Relaxed structures: amorphous SiO2/HfO2 with an oxide layer of 75% Rb and 25% Sn

Each slab has the added oxide between SiO2 below and HfO2 above. Learned potentials melted, quenched and relaxed it. DFT then relaxed only its middle, for up to 12 steps.

A slab (Hf24O103Rb6Si24Sn2), relaxed in r2SCAN:
159
Lattice="10.5 0 0 0 10.5 0 0 0 29" pbc="T T F"
O 0.461 9.756 5.042
O 0.655 1.933 5.147
O 9.621 7.134 5.237
O 3.019 0.403 5.475
O 9.746 4.379 5.541
Si 1.363 0.512 5.651
Si 9.87 8.713 5.736
O 8.379 9.39 5.725
Si 10.28 2.947 6.132
Si 9.252 5.818 6.185
O 5.738 10.232 6.154
Si 4.124 10.233 6.532
O 7.651 5.815 6.59
O 3.642 8.702 6.593
O 8.962 2.128 6.67
O 4.944 6.432 6.668
Si 7.14 9.61 6.782
O 2.16 6.698 7.131
O 0.056 8.493 7.188
O 1.25 0.537 7.268
Si 3.674 7.267 7.303
O 0.745 3.134 7.448
Si 6.43 6.566 7.383
O 6.796 8.162 7.446
O 10.139 5.967 7.541
Si 0.728 7.141 7.784
O 7.773 0.113 7.896
O 4.055 0.388 8.026
Si 8.644 1.46 8.122
Si 0.999 1.764 8.304
O 10.062 1.33 8.947
O 6.143 5.999 8.905
O 3.961 7.389 8.899
O 7.742 2.437 9.072
O 2.287 2.095 9.173
Si 3.484 0.978 9.383
O 0.94 7.261 9.373
O 4.779 1.736 9.926
Si 4.987 6.598 9.944
Rb 8.647 5.912 10.288
O 2.849 10.421 10.342
O 4.298 5.282 10.647
Si 7.51 2.73 10.663
O 6.558 4.043 10.878
Si 1.05 7.73 10.944
O 5.789 7.421 11.083
O 10.201 8.633 11.164
O 8.968 3.135 11.258
O 2.362 8.455 11.409
Si 5.141 1.511 11.491
O 6.775 1.509 11.456
Rb 1.801 3.651 11.53
Si 5.178 4.37 11.728
O 0.87 6.367 11.832
Si 2.837 9.99 12.018
O 4.522 2.909 12.096
O 4.397 0.301 12.182
O 7.782 8.748 12.188
O 1.593 0.578 12.419
Si 6.535 7.723 12.571
Si 9.358 8.809 12.553
Si 9.188 3.378 12.895
O 9.88 4.83 13.055
O 5.228 5.093 13.117
O 7.315 6.471 13.219
O 10.275 2.265 13.329
O 9.726 10.192 13.308
Si 0.213 6.22 13.374
O 7.734 3.312 13.541
O 9.788 7.559 13.498
O 5.536 8.488 13.539
O 3.027 9.34 13.523
Si 0.452 0.761 13.575
Sn 6.766 4.896 14.431
Si 4.157 8.655 14.452
O 1.167 6.059 14.607
Rb 3.916 1.777 14.926
O 3.731 7.244 15.037
O 0.999 0.84 15.058
O 4.439 9.717 15.636
O 5.621 3.86 15.666
O 8.208 4.977 15.727
Rb 7.937 1.647 16.017
Rb 0.863 3.684 15.962
Rb 8.43 8.576 15.998
O 1.299 8.766 16.212
Hf 2.164 6.972 16.33
Sn 1.344 0.08 16.983
O 3.486 5.335 17.123
O 2.31 1.844 17.316
O 5.762 0.702 17.627
Hf 5.229 4.319 17.573
O 9.086 6.728 17.605
O 6.18 8.272 17.622
Hf 4.718 9.523 17.633
O 9.988 0.289 17.656
O 9.446 3.175 17.697
Hf 8.289 4.889 17.734
O 1.103 6.007 17.787
O 3.162 7.807 17.933
O 6.44 5.724 18.188
O 6.765 3.108 18.313
O 2.741 10.286 18.583
O 3.967 3.642 18.974
Hf 2.691 5.343 19.016
Hf 6.519 1.345 19.328
Hf 2.798 1.983 19.302
Hf 10.053 6.889 19.271
O 0.454 8.828 19.349
O 1.51 3.713 19.397
O 7.69 9.941 19.364
O 9.411 4.92 19.506
Hf 6.223 7.529 19.468
Hf 9.605 10.333 19.55
Hf 10.089 3.073 19.563
Hf 2.705 8.518 19.709
O 4.724 9.039 19.671
O 0.878 1.3 20.028
O 8.52 1.668 20.022
O 4.424 6.48 19.995
O 4.63 1.356 20.078
O 1.495 6.66 20.133
O 8.122 7.059 20.094
O 2.894 2.732 21.727
O 6.396 2.733 21.728
O 9.897 2.731 21.73
O 2.897 7.982 21.725
O 6.399 7.984 21.724
O 9.899 7.984 21.723
O 2.896 0.205 21.92
O 6.398 0.207 21.922
O 9.896 0.204 21.924
O 2.897 5.456 21.923
O 6.394 5.455 21.922
O 9.894 5.456 21.924
Hf 1.146 1.319 22.212
Hf 4.647 1.32 22.209
Hf 8.148 1.321 22.213
Hf 1.145 6.569 22.208
Hf 4.646 6.571 22.209
Hf 8.144 6.569 22.21
Hf 2.896 3.983 23.312
Hf 6.394 3.983 23.312
Hf 9.895 3.983 23.314
Hf 2.896 9.233 23.31
Hf 6.397 9.234 23.31
Hf 9.896 9.231 23.311
O 1.146 2.688 23.684
O 4.645 2.687 23.682
O 8.147 2.689 23.685
O 1.146 5.129 23.735
O 4.646 5.129 23.736
O 8.142 5.129 23.738
O 1.145 7.938 23.679
O 4.648 7.939 23.68
O 8.146 7.938 23.681
O 1.147 10.379 23.737
O 4.646 10.379 23.734
O 8.146 10.38 23.739

A slab (Hf24O103Rb6Si24Sn2), relaxed in r2SCAN:
159
Lattice="10.5 0 0 0 10.5 0 0 0 29" pbc="T T F"
O 3.448 8.718 5.004
O 6.03 9.548 5.134
O 0.634 7.739 5.159
O 8.596 8.468 5.492
O 4.009 0.845 5.6
Si 2.166 7.961 5.73
Si 4.506 9.771 5.715
O 7.993 0.663 5.765
O 9.42 3.087 5.884
Si 7.485 9.611 5.907
O 9.349 5.873 5.975
O 2.666 6.396 5.956
Si 9.773 7.464 6.048
O 10.472 0.589 6.15
O 3.148 3.468 6.068
Si 9.185 1.55 6.443
Si 3.411 1.947 6.663
Si 9.834 4.478 6.689
Si 2.521 4.906 6.664
O 0.948 4.583 6.838
O 1.863 9.152 6.844
Si 1.078 0.036 7.206
O 2.069 1.305 7.321
O 4.611 9.432 7.313
O 7.209 9.273 7.47
O 10.144 7.732 7.625
O 8.902 1.745 8.044
O 4.399 2.02 7.96
O 3.348 5.159 8.021
O 9.188 4.302 8.178
Si 5.838 8.989 8.267
O 0.243 10.16 8.545
O 5.655 7.423 8.656
Si 10.281 8.639 9.017
Si 9.294 2.938 9.065
Si 4.636 2.075 9.498
O 6.208 1.97 9.637
O 0.329 2.849 9.57
Si 3.451 4.875 9.621
O 8.873 8.229 9.7
O 6.021 9.771 9.667
O 4.182 3.509 10.06
Si 5.59 6.994 10.215
O 3.755 0.962 10.256
O 1.989 4.753 10.313
O 0.831 8.44 10.279
O 8.425 2.815 10.434
O 4.367 5.956 10.369
O 7.083 6.354 10.535
Si 7.226 1.791 10.847
Si 1.065 3.531 10.84
Si 8.325 7.363 10.97
O 7.705 0.298 11.116
O 5.345 8.139 11.295
Si 6.474 9.486 11.284
Si 2.914 1.09 11.616
O 1.823 2.294 11.574
O 9.495 6.475 11.614
Si 1.311 8.781 11.805
O 0.025 4.065 11.931
O 7.683 8.486 11.934
O 2.175 10.184 11.858
O 6.465 2.278 12.233
O 2.237 7.512 12.245
O 5.665 10.265 12.491
Rb 5.838 4.866 12.741
Si 9.836 5.328 12.742
O 3.892 1.555 12.828
Rb 9.793 1.233 12.87
O 0.214 9.022 12.994
Si 5.511 1.244 13.14
O 8.596 4.872 13.584
O 0.588 5.926 13.633
Si 1.976 6.74 13.652
O 3.191 5.687 13.992
O 5.733 1.357 14.676
O 2.096 7.843 14.857
Rb 3.987 9.786 14.938
Sn 0.524 9.138 15.061
Rb 2.635 2.664 15.282
Rb 7.721 6.875 15.295
Rb 7.669 3.008 15.434
O 0.424 0.527 15.472
Sn 4.138 6.069 15.689
O 5.117 4.401 15.893
O 5.148 7.688 15.944
O 10.03 7.796 15.985
O 3.784 5.984 17.63
O 3.92 2.429 17.747
O 9.193 2.553 17.709
O 1.206 9.502 17.723
O 1.182 2.615 17.788
O 1.087 5.946 17.828
O 9.085 5.87 17.758
O 3.939 9.637 17.765
O 9.197 9.599 17.787
O 6.408 2.506 17.852
O 6.315 6.039 17.893
O 6.414 9.584 17.853
Hf 10.386 0.766 18.036
Hf 10.302 7.721 18.016
Hf 5.134 4.215 18.054
Hf 5.169 7.892 18.096
Hf 10.337 4.261 18.245
Hf 5.115 0.792 18.272
Hf 2.532 2.53 19.306
Hf 7.802 2.525 19.335
Hf 2.455 6.04 19.307
Hf 7.727 6.005 19.325
Hf 2.498 9.518 19.279
Hf 7.828 9.547 19.316
O 8.95 0.819 19.544
O 3.638 4.302 19.457
O 8.874 7.749 19.47
O 3.647 7.752 19.45
O 1.124 0.764 19.694
O 3.661 0.781 19.663
O 8.914 4.251 19.659
O 1.123 7.774 19.73
O 6.412 0.791 19.817
O 6.377 4.249 19.758
O 1.129 4.269 19.815
O 6.384 7.808 19.772
O 2.28 6.024 21.448
O 2.278 2.536 21.453
O 7.528 2.526 21.454
O 7.529 6.028 21.451
O 2.28 9.527 21.452
O 7.531 9.522 21.453
O 5.003 2.526 21.647
O 10.251 2.53 21.645
O 5.005 6.025 21.644
O 10.254 6.028 21.641
O 5.004 9.525 21.644
O 10.256 9.531 21.647
Hf 0.868 0.781 21.937
Hf 6.119 0.775 21.938
Hf 0.871 4.279 21.934
Hf 6.119 4.277 21.937
Hf 0.871 7.777 21.932
Hf 6.123 7.775 21.937
Hf 3.534 2.527 23.036
Hf 8.785 2.528 23.037
Hf 3.535 6.025 23.033
Hf 8.788 6.026 23.035
Hf 3.536 9.524 23.035
Hf 8.786 9.525 23.036
O 2.242 0.783 23.406
O 7.491 0.776 23.407
O 2.243 4.283 23.41
O 7.494 4.28 23.407
O 2.244 7.776 23.404
O 7.495 7.777 23.411
O 4.682 0.774 23.46
O 9.932 0.779 23.462
O 4.685 4.276 23.461
O 9.935 4.278 23.46
O 4.684 7.775 23.461
O 9.936 7.776 23.457

A slab (Hf24O103Rb6Si24Sn2), relaxed in r2SCAN:
159
Lattice="10.5 0 0 0 10.5 0 0 0 29" pbc="T T F"
O 6.463 9.793 5.048
O 0.962 0.732 5.102
O 8.982 10.395 5.109
O 3.79 0.089 5.33
O 9.45 2.54 5.35
O 8.366 7.775 5.286
O 7.145 3.904 5.429
Si 7.912 9.303 5.627
Si 9.97 1.032 5.709
O 9.337 5.275 5.659
O 4.889 5.607 5.732
O 4.597 8.189 5.776
Si 5.062 9.721 5.886
Si 2.286 0.317 5.966
O 4.737 3.018 5.972
Si 8.681 3.822 5.997
Si 5.747 4.28 6.164
Si 9.066 6.73 6.341
Si 4.341 6.861 6.637
O 0.046 7.358 6.671
O 1.889 9.407 6.677
O 2.49 1.681 6.839
O 2.732 6.909 6.982
Si 3.699 2.698 7.162
Si 1.471 7.931 7.235
O 9.979 0.842 7.325
O 7.829 9.237 7.261
O 5.452 10.163 7.425
O 8.748 3.639 7.617
O 8.011 6.479 7.601
O 3.157 4.156 7.702
O 6.177 4.528 7.715
O 5.326 6.929 7.947
O 0.675 4.201 8.341
Si 6.609 5.971 8.321
Si 6.807 9.943 8.315
O 4.516 2.015 8.381
O 7.642 0.777 8.758
Si 9.283 0.794 8.779
O 1.208 8.211 8.816
Si 9.74 3.673 8.867
Si 2.187 4.306 8.995
O 9.761 2.168 9.539
O 9.75 9.943 9.521
O 6.541 9.053 9.637
Si 3.942 2.131 9.911
O 2.512 2.947 9.857
O 9.18 4.715 9.937
O 6.734 5.87 9.891
Si 0.151 8.653 9.949
O 2.511 5.546 9.962
O 9.705 7.368 10.265
O 3.419 0.72 10.496
O 3.999 8.647 10.534
O 5.074 2.765 10.864
Si 5.598 8.697 10.904
Si 9.601 5.903 10.959
O 0.89 9.137 11.286
Si 6.761 6.01 11.489
Si 3.747 9.993 11.475
O 0.403 5.41 11.722
O 6.226 7.514 11.78
O 5.363 10.007 11.9
Sn 2.422 5.569 11.99
O 8.315 5.956 11.984
O 5.886 4.901 12.211
Rb 0.896 2.567 12.284
Si 5.012 3.492 12.367
O 3.436 3.939 12.468
O 2.756 10.032 12.738
O 3.237 7.205 12.793
Si 1.173 9.54 12.845
Rb 7.498 0.505 13.272
O 0.293 0.243 13.415
O 5.549 2.606 13.551
O 0.988 8.194 13.719
O 1.734 5.6 13.948
Si 2.211 7.14 14.116
Rb 9.596 5.484 14.556
O 0.381 2.746 15.282
Hf 0.205 0.776 15.53
O 2.723 7.511 15.564
O 8.973 10.304 15.583
Rb 3.792 1.631 15.683
O 1.798 10.21 15.913
Rb 7.308 2.03 16.698
O 6.662 8.963 16.716
O 0.467 5.417 16.779
Rb 4.38 5.547 16.77
O 10.401 8.133 17.009
Hf 1.86 8.613 17.099
Sn 8.602 8.99 17.103
Hf 0.661 3.502 17.294
O 0.234 1.442 17.492
O 2.687 3.375 17.732
O 3.669 8.111 17.83
O 9.144 3.922 17.983
O 8.71 0.126 18.242
O 4.567 0.333 18.183
O 8.422 7.24 18.265
Hf 5.416 9.034 18.256
Hf 10.356 6.187 18.494
O 1.765 9.933 18.77
O 1.547 7.189 18.896
O 0.892 4.475 19.235
O 5.428 7.164 19.165
Hf 0.145 0.54 19.328
O 7.003 2.146 19.4
Hf 3.293 0.498 19.739
Hf 8.207 3.74 19.735
O 6.785 5.088 19.685
O 6.814 9.169 19.735
Hf 2.651 3.652 19.765
Hf 3.372 7.288 19.751
O 1.645 1.788 19.913
Hf 7.337 6.943 19.932
Hf 7.744 0.41 19.972
O 3.697 5.401 20.192
O 9.408 1.942 20.307
O 4.133 2.221 20.316
O 9.248 5.712 20.263
O 4.067 9.164 20.321
O 9.582 9.551 20.325
O 2.916 0.361 21.948
O 8.169 0.367 21.934
O 8.169 3.863 21.934
O 2.919 7.349 21.948
O 8.171 7.361 21.932
O 2.917 3.85 21.955
O 0.194 0.363 22.144
O 5.44 0.363 22.132
O 0.195 3.861 22.147
O 5.442 3.861 22.138
O 0.197 7.363 22.139
O 5.443 7.359 22.128
Hf 4.322 2.111 22.434
Hf 9.579 2.113 22.426
Hf 4.324 5.609 22.433
Hf 9.58 5.613 22.422
Hf 4.326 9.109 22.425
Hf 9.581 9.113 22.423
Hf 1.662 0.359 23.535
Hf 6.91 0.363 23.517
Hf 1.66 3.858 23.539
Hf 6.913 3.863 23.519
Hf 1.661 7.358 23.533
Hf 6.913 7.362 23.514
O 2.953 2.103 23.912
O 8.2 2.116 23.891
O 2.952 5.607 23.907
O 8.201 5.617 23.886
O 2.953 9.104 23.896
O 5.762 9.113 23.947
O 8.2 9.113 23.884
O 0.51 2.11 23.963
O 5.761 2.113 23.953
O 0.509 5.613 23.959
O 5.762 5.616 23.953
O 0.51 9.11 23.96

A slab (Hf24O103Rb6Si24Sn2), relaxed in r2SCAN:
159
Lattice="10.5 0 0 0 10.5 0 0 0 29" pbc="T T F"
O 3.967 4.629 5.005
O 3.258 1.998 5.24
O 1.226 3.705 5.296
O 4.621 7.228 5.338
Si 2.859 3.557 5.6
O 6.643 5.344 5.668
Si 5.016 5.669 5.752
O 9.304 4.615 6.048
O 6.356 9.007 6.002
O 9.648 1.973 6.068
O 8.404 7.239 6.106
O 3.869 9.921 6.057
O 8.76 9.915 6.229
Si 10.417 3.417 6.279
Si 4.815 8.59 6.272
Si 8.084 5.656 6.433
Si 3.644 0.997 6.487
Si 7.81 8.662 6.634
Si 8.967 0.831 7.017
O 5.014 1.647 7.076
O 2.965 3.715 7.211
O 4.716 5.544 7.33
O 2.458 1.23 7.629
O 7.546 1.38 7.575
O 0.539 3.223 7.797
O 4.599 8.04 7.801
O 2.336 6.853 7.985
O 8.011 5.58 8.061
Si 6.07 1.26 8.223
Si 2.073 2.758 8.164
Si 3.93 6.607 8.227
O 9.85 0.458 8.312
O 7.625 8.585 8.267
O 5.637 10.237 8.591
O 10.43 6.488 8.785
O 0.984 8.976 8.877
Si 1.247 7.372 9.11
Si 8.952 5.87 9.403
Si 6.728 9.295 9.389
Si 0.327 10.358 9.448
O 5.768 2.146 9.534
O 2.567 3.086 9.636
O 4.303 6.263 9.735
O 1.337 1.079 9.841
O 8.276 4.502 10.162
O 5.894 8.316 10.322
O 7.647 10.241 10.314
Rb 3.453 9.786 10.358
O 1.872 7.266 10.588
O 8.827 6.832 10.762
Si 5.158 6.993 10.884
O 10.311 9.896 10.933
Si 2.068 2.177 10.972
Si 5.354 2.2 11.1
O 3.765 1.945 11.446
Si 7.194 4.672 11.395
O 6.282 6.007 11.372
O 6.062 3.547 11.648
O 1.314 3.415 11.693
Si 7.608 0.301 11.85
O 6.162 1.057 11.933
O 4.111 7.53 11.972
O 8.984 1.183 12.125
Si 2.495 7.097 12.124
Si 10.461 0.37 12.242
O 0.122 5.623 12.163
O 1.422 1.088 12.255
Si 9.161 6.224 12.295
O 2.635 5.51 12.504
O 8.14 4.974 12.672
Si 1.26 4.626 12.758
O 7.502 9.658 12.964
O 1.845 8.009 13.204
O 8.979 7.237 13.507
O 10.391 10.163 13.71
Sn 8.872 9.023 14.217
Rb 3.348 2.698 14.275
O 1.161 4.176 14.261
Rb 2.804 9.897 14.73
Rb 10.18 2.162 15.264
Rb 2.58 6.398 15.482
Rb 6.597 6.51 15.49
Sn 6.527 2.773 15.843
O 4.937 3.922 16.006
O 8.266 9.001 15.985
O 8.175 3.761 16.083
O 4.632 8.568 16.126
O 6.414 2.447 17.814
O 6.517 10.287 17.835
O 2.938 10.352 17.791
O 10.111 10.4 17.81
O 2.947 2.632 17.9
O 10.13 2.644 17.94
O 2.967 5.115 17.864
O 10.113 5.124 17.878
O 2.842 7.846 17.903
O 6.609 7.775 17.942
O 10.12 7.899 17.919
O 6.549 4.981 17.985
Hf 4.803 9.09 18.043
Hf 8.3 9.143 18.096
Hf 4.685 3.952 18.207
Hf 8.408 3.985 18.214
Hf 1.289 3.944 18.389
Hf 1.26 9.213 18.352
Hf 3.042 1.235 19.38
Hf 6.497 1.15 19.413
Hf 10.016 1.248 19.403
Hf 3.03 6.54 19.434
Hf 6.539 6.473 19.442
Hf 10.043 6.562 19.421
O 4.744 0.125 19.592
O 8.291 0.123 19.579
O 4.736 5.39 19.649
O 8.339 5.417 19.672
O 1.279 0.15 19.755
O 4.783 2.663 19.828
O 8.251 2.661 19.8
O 1.291 5.4 19.77
O 4.749 7.896 19.805
O 8.325 7.934 19.849
O 1.289 2.663 19.923
O 1.279 7.932 19.929
O 3.032 1.52 21.549
O 6.529 1.521 21.548
O 10.028 1.519 21.545
O 3.032 6.77 21.548
O 6.525 6.77 21.55
O 10.03 6.769 21.545
O 3.033 4.047 21.741
O 6.527 4.048 21.742
O 10.032 4.045 21.74
O 3.033 9.296 21.741
O 6.528 9.298 21.739
O 10.03 9.296 21.74
Hf 1.282 2.931 22.028
Hf 4.78 2.929 22.032
Hf 8.279 2.931 22.029
Hf 1.28 8.182 22.026
Hf 4.781 8.18 22.03
Hf 8.279 8.182 22.029
Hf 3.033 0.266 23.132
Hf 6.531 0.267 23.132
Hf 10.031 0.269 23.129
Hf 3.032 5.516 23.131
Hf 6.529 5.515 23.133
Hf 10.032 5.516 23.128
O 1.277 1.562 23.502
O 4.784 1.56 23.508
O 8.282 1.561 23.504
O 1.278 6.81 23.498
O 4.78 6.809 23.506
O 8.282 6.808 23.499
O 1.283 4.368 23.555
O 4.779 4.366 23.563
O 8.28 4.367 23.555
O 1.283 9.621 23.553
O 4.781 9.617 23.559
O 8.279 9.618 23.555

A slab (Hf24O103Rb6Si24Sn2), relaxed in r2SCAN:
159
Lattice="10.5 0 0 0 10.5 0 0 0 30" pbc="T T F"
O 2.502 4.258 5.385
O 5.231 5.897 5.607
O 10.445 3.09 5.803
Si 3.899 4.96 6.034
O 7.493 2.953 6.229
O 7.966 6.501 6.263
Si 1.437 3.488 6.398
O 4.702 3.563 6.362
Si 9.06 3.06 6.744
Si 6.396 6.218 6.751
O 0.376 6.528 6.776
O 3.147 6.063 7.007
O 2.119 2.193 7.062
Si 6.14 3.351 7.111
Si 9.309 6.097 7.146
O 9.16 4.525 7.388
O 5.918 7.503 7.606
O 6.425 4.864 7.688
Si 1.668 5.991 7.697
O 9.197 1.808 7.777
O 1.319 4.409 7.758
O 5.834 2.175 8.181
O 5.696 10.062 8.345
O 3.481 0.656 8.427
Si 2.323 1.757 8.614
O 9.209 6.753 8.595
Si 5.029 0.92 8.845
Si 6.169 8.598 8.766
O 7.749 8.847 8.957
O 0.892 1.212 9.136
O 1.892 6.64 9.177
Si 9.854 1.72 9.259
O 2.881 2.867 9.643
Si 8.846 7.865 9.649
O 5.415 8.044 10.05
O 9.662 3.117 10.138
O 10.363 8.167 10.116
O 9.382 0.485 10.27
O 4.909 1.425 10.436
Si 0.918 6.913 10.453
Rb 6.936 4.566 10.569
O 0.147 5.51 10.624
O 8.094 7.252 10.938
Si 3.699 2.468 11.004
Si 10.226 4.144 11.367
O 1.221 9.773 11.441
O 4.304 3.837 11.568
Si 5.119 7.895 11.637
Si 10.208 10.366 11.597
O 1.772 7.301 11.728
O 5.06 6.32 11.964
O 3.837 8.809 11.964
O 2.767 1.672 12.066
O 0.966 3.465 12.114
O 9.048 9.355 12.295
O 9.067 4.588 12.419
Si 8.003 8.068 12.356
O 6.432 8.562 12.424
Si 2.197 8.768 12.357
O 0.021 1.129 12.574
Si 4.533 4.956 12.818
Si 1.355 2.067 12.865
Rb 6.008 0.79 13.249
O 5.95 4.269 13.363
O 8.289 6.992 13.486
O 3.437 5.268 13.845
Si 9.107 5.552 13.844
O 2.041 9.024 13.875
O 1.567 2.135 14.431
O 10.485 5.901 14.441
O 8.089 4.731 14.821
Si 6.588 4.122 14.858
Rb 4.267 8.144 15.125
Rb 10.29 8.864 15.218
O 6.735 2.588 15.344
O 4.362 1.002 15.36
O 5.646 4.995 15.87
Sn 2.628 1.552 16.016
O 6.515 10.103 15.952
Rb 1.984 5.706 16.214
Hf 5.879 1.393 16.747
O 1.639 0.097 16.839
Rb 9.675 2.701 17.243
O 2.015 3.093 17.152
O 7.718 6.74 17.3
Hf 6.899 8.907 17.503
O 8.815 8.961 17.543
O 4.222 2.112 17.644
Sn 6.441 5.265 17.645
O 5.149 7.784 17.75
O 6.7 3.3 18.16
O 0.756 8.115 18.176
O 6.462 0.237 18.419
Si 3.133 3.095 18.372
O 10.192 5.357 18.433
Hf 9.484 7.248 18.406
O 3.668 4.58 18.718
Hf 1.329 9.895 18.668
O 10.22 0.448 18.968
O 3.339 10.06 19.18
O 6.583 5.467 19.567
O 2.891 7.174 19.581
Hf 4.454 8.328 19.566
O 2.635 2.327 19.692
O 6.739 8.499 19.736
O 10.305 2.957 19.963
Hf 6.626 3.374 20.343
Hf 10.185 4.827 20.33
O 9.014 6.93 20.289
Hf 6.79 0.15 20.433
O 7.962 1.829 20.405
O 5.352 1.728 20.528
Hf 3.43 5.542 20.535
Hf 9.975 1.149 20.746
Hf 3.445 0.876 20.757
Hf 7.045 6.865 20.949
O 1.455 0.089 20.967
O 4.996 6.931 20.975
O 8.288 4.528 21.138
O 1.57 4.913 21.079
O 4.941 9.815 21.115
O 4.985 4.31 21.172
O 8.584 10.029 21.156
O 3.254 3.004 22.725
O 6.756 3.006 22.724
O 10.257 3.004 22.725
O 3.255 8.254 22.728
O 6.759 8.255 22.727
O 10.258 8.254 22.727
O 3.26 0.28 22.921
O 6.761 0.281 22.918
O 10.261 0.28 22.921
O 3.261 5.53 22.921
O 6.762 5.533 22.919
O 10.262 5.531 22.922
Hf 1.511 4.416 23.211
Hf 5.011 4.417 23.209
Hf 8.511 4.418 23.209
Hf 1.51 9.666 23.212
Hf 5.01 9.668 23.21
Hf 8.51 9.667 23.211
Hf 3.261 1.753 24.309
Hf 6.761 1.754 24.307
Hf 10.261 1.753 24.309
Hf 3.263 7.001 24.311
Hf 6.762 7.002 24.31
Hf 10.263 7.002 24.311
O 1.511 0.605 24.735
O 5.012 0.606 24.734
O 8.511 0.605 24.735
O 1.507 3.046 24.684
O 5.008 3.047 24.68
O 8.508 3.047 24.68
O 1.513 5.854 24.736
O 5.013 5.856 24.735
O 8.512 5.856 24.735
O 1.508 8.296 24.686
O 5.008 8.297 24.683
O 8.511 8.297 24.684

A slab (Hf24O103Rb6Si24Sn2), relaxed in r2SCAN:
159
Lattice="10.5 0 0 0 10.5 0 0 0 29" pbc="T T F"
O 4.016 4.548 5.104
O 1.372 5.433 5.223
O 9.2 5.596 5.176
O 5.059 8.904 5.185
O 6.581 5.103 5.31
O 3.246 7.139 5.283
O 7.426 7.683 5.349
O 7.062 10.428 5.422
O 5.934 2.507 5.468
O 8.515 2.015 5.571
O 2.529 9.743 5.562
O 0.161 3.307 5.744
Si 2.9 5.617 5.691
Si 5.436 4.038 5.775
Si 7.759 6.128 5.758
O 0.315 0.647 5.874
Si 0.003 4.905 5.897
Si 3.629 8.592 5.855
Si 6.535 8.962 5.851
Si 7.073 1.446 6.001
Si 9.963 1.967 6.274
Si 1.467 10.311 6.647
O 2.956 5.472 7.317
O 5.168 4.098 7.391
O 7.894 6.068 7.369
O 0.84 8.974 7.365
O 10.377 5.223 7.496
O 3.792 8.636 7.491
O 6.391 8.9 7.49
O 7.075 1.338 7.62
O 2.117 0.875 7.721
O 9.82 1.981 7.894
O 5.305 6.587 7.85
Si 4.356 5.309 8.115
O 4.625 1.343 8.199
Si 5.158 8.145 8.232
Si 9.157 5.873 8.349
Si 0.251 8.621 8.821
O 9.716 7.321 8.887
Si 3.222 1.105 8.952
Si 6.214 1.304 9.043
Si 9.241 0.979 9.169
O 9.942 9.993 9.179
O 8.633 4.838 9.491
O 6.524 2.872 9.65
O 7.729 0.626 9.651
O 3.993 5.208 9.682
O 5.329 8.293 9.819
O 2.462 0.043 9.901
Rb 1.193 4.091 9.862
O 1.393 8.251 9.905
O 5.355 0.334 10.148
O 3.336 2.304 10.124
Si 7.381 4.073 10.312
O 9.764 1.763 10.527
O 6.37 5.228 10.793
Si 5.06 9.448 10.935
Si 2.045 9.402 10.956
Si 4.753 5.289 11.167
O 3.588 9.133 11.529
O 8.181 3.549 11.646
Rb 8.855 8.882 11.597
Si 3.785 2.377 11.705
Si 8.963 2.153 11.904
O 4.318 3.883 11.879
O 0.994 9.584 12.095
O 4.46 6.428 12.174
O 6.097 9.586 12.214
O 4.993 1.511 12.439
O 7.817 1.131 12.516
O 2.362 2.094 12.456
Si 6.269 0.591 12.909
O 10.167 2.417 12.96
Si 1.201 2.365 13.566
Rb 2.443 7.683 13.574
O 1.582 3.806 14.21
Rb 5.929 5.886 14.376
O 6.347 0.384 14.51
O 1.108 1.159 14.655
O 3.686 0.124 15.363
O 4.367 8.017 15.611
Rb 8.899 0.886 15.683
Sn 5.343 9.744 15.886
Hf 1.93 4.437 16.087
O 1.773 6.417 16.054
Sn 2.278 1.102 16.235
O 7.006 8.746 16.356
O 3.193 2.781 16.613
O 0.52 3.024 16.635
O 3.856 5.081 16.739
Hf 3.537 6.995 17.064
Rb 0.15 8.362 17.214
O 1.645 0.125 17.782
O 5.416 10.149 17.975
O 8.761 2.074 18.211
O 5.521 2.239 18.274
O 1.776 4.482 18.321
O 8.832 4.647 18.302
O 5.745 4.674 18.342
O 8.658 9.796 18.306
Hf 3.955 3.569 18.357
O 5.158 7.37 18.388
Hf 6.924 8.783 18.391
Hf 10.431 3.339 18.489
O 2.513 7.344 18.722
Hf 7.199 3.237 18.836
O 3.338 1.969 19.521
O 0.022 7.001 19.509
O 7.408 7.126 19.521
Hf 8.954 0.599 19.75
Hf 5.259 0.731 19.735
O 0.285 1.826 19.709
Hf 1.872 0.45 19.787
Hf 1.719 5.941 19.786
Hf 5.605 6.019 19.764
Hf 8.972 5.932 19.869
O 3.735 4.947 20.085
O 7.141 1.828 20.195
O 6.886 9.836 20.216
O 0.086 4.552 20.301
O 0.139 9.914 20.322
O 3.642 9.995 20.302
O 7.179 4.653 20.36
O 1.871 0.589 21.938
O 5.374 0.588 21.935
O 8.87 0.589 21.94
O 1.872 5.837 21.926
O 5.374 5.838 21.925
O 8.872 5.837 21.925
O 1.872 3.308 22.125
O 5.369 3.309 22.126
O 8.87 3.31 22.127
O 1.872 8.563 22.13
O 5.37 8.562 22.129
O 8.872 8.562 22.13
Hf 0.122 4.423 22.407
Hf 3.621 4.422 22.409
Hf 7.12 4.424 22.408
Hf 0.122 9.677 22.422
Hf 3.622 9.675 22.42
Hf 7.121 9.676 22.421
Hf 1.871 1.84 23.52
Hf 5.371 1.837 23.519
Hf 8.87 1.841 23.521
Hf 1.871 7.085 23.512
Hf 5.37 7.085 23.512
Hf 8.871 7.083 23.512
O 0.122 0.543 23.897
O 3.625 0.541 23.894
O 7.119 0.543 23.896
O 0.121 2.985 23.937
O 3.619 2.983 23.94
O 7.119 2.985 23.938
O 0.121 5.789 23.882
O 3.622 5.788 23.882
O 7.124 5.79 23.882
O 0.121 8.229 23.941
O 3.62 8.229 23.942
O 7.119 8.23 23.941
